Relaxed point defects in Co10GaB3 (Fm-3m)

Each is one defect in a periodic cell, named by the atoms that it adds and removes. Nearby atoms may have rearranged, and its site needn't be the most stable one. Unless it was free, the lattice is the bulk crystal's, which may come from another functional.

One interstitial B atom (B25Co80Ga8, net moment 99.7 μB), relaxed in r2SCAN with the lattice free:
113
Lattice="0 10.3671 0 -10.3671 0 0 0 0 10.3671" pbc="T T T"
Co -6.408 1.222 1.225
Co -3.957 1.222 1.225
Co -9.148 3.962 1.212
Co -1.218 3.962 1.212
Co -9.148 6.399 1.212
Co -1.218 6.399 1.212
Co -6.408 9.138 1.225
Co -3.957 9.138 1.225
Co -5.183 3.433 1.74
Co -5.183 6.927 1.74
Co -8.619 10.364 1.74
Co -1.746 10.364 1.74
Co 0.001 1.733 1.751
Co -6.919 5.18 1.751
Co -3.446 5.18 1.751
Co 0.001 8.627 1.751
B 0.001 5.18 2.337
B -5.183 10.364 2.266
Ga -7.779 2.593 2.581
Ga -2.587 2.593 2.581
Ga -7.779 7.768 2.581
Ga -2.587 7.768 2.581
B -5.183 5.18 2.907
B 0.001 10.364 2.907
Co -5.183 1.728 3.446
Co 0.001 3.423 3.44
Co -8.609 5.18 3.44
Co -1.757 5.18 3.44
Co 0.001 6.937 3.44
Co -5.183 8.632 3.446
Co -6.914 10.364 3.446
Co -3.452 10.364 3.446
Co -9.134 1.222 3.951
Co -1.231 1.222 3.951
Co -6.408 3.948 3.951
Co -3.957 3.948 3.951
Co -6.408 6.412 3.951
Co -3.957 6.412 3.951
Co -9.134 9.138 3.951
Co -1.231 9.138 3.951
Co -6.914 1.728 5.177
Co -3.452 1.728 5.177
B 0.001 2.267 5.177
B -5.183 2.907 5.177
Co -8.619 3.433 5.177
Co -1.746 3.433 5.177
B -7.453 5.18 5.177
B -2.913 5.18 5.177
Co -8.619 6.927 5.177
Co -1.746 6.927 5.177
B -5.183 7.453 5.177
B 0.001 8.094 5.177
Co -6.914 8.632 5.177
Co -3.452 8.632 5.177
B -8.093 10.364 5.177
B -2.272 10.364 5.177
Co -9.134 1.222 6.402
Co -1.231 1.222 6.402
Co -6.408 3.948 6.402
Co -3.957 3.948 6.402
Co -6.408 6.412 6.402
Co -3.957 6.412 6.402
Co -9.134 9.138 6.402
Co -1.231 9.138 6.402
Co -5.183 1.728 6.908
Co 0.001 3.423 6.913
Co -8.609 5.18 6.913
Co -1.757 5.18 6.913
Co 0.001 6.937 6.913
Co -5.183 8.632 6.908
Co -6.914 10.364 6.908
Co -3.452 10.364 6.908
B -5.183 5.18 7.447
B 0.001 10.364 7.447
Ga -7.779 2.593 7.773
Ga -2.587 2.593 7.773
Ga -7.779 7.768 7.773
Ga -2.587 7.768 7.773
B 0.001 5.18 8.017
B -5.183 10.364 8.087
Co 0.001 1.733 8.603
Co -5.183 3.433 8.613
Co -6.919 5.18 8.603
Co -3.446 5.18 8.603
Co -5.183 6.927 8.613
Co 0.001 8.627 8.603
Co -8.619 10.364 8.613
Co -1.746 10.364 8.613
Co -6.408 1.222 9.128
Co -3.957 1.222 9.128
Co -9.148 3.962 9.142
Co -1.218 3.962 9.142
Co -9.148 6.399 9.142
Co -1.218 6.399 9.142
Co -6.408 9.138 9.128
Co -3.957 9.138 9.128
Co -8.609 1.733 10.36
Co -1.757 1.733 10.36
B -5.183 2.267 10.36
B 0.001 2.837 10.36
Co -6.919 3.423 10.36
Co -3.446 3.423 10.36
B -8.023 5.18 10.36
B -2.343 5.18 10.36
B 0.001 5.18 10.36
Co -6.919 6.937 10.36
Co -3.446 6.937 10.36
B 0.001 7.524 10.36
B -5.183 8.094 10.36
Co -8.609 8.627 10.36
Co -1.757 8.627 10.36
B -7.453 10.364 10.36
B -2.913 10.364 10.36
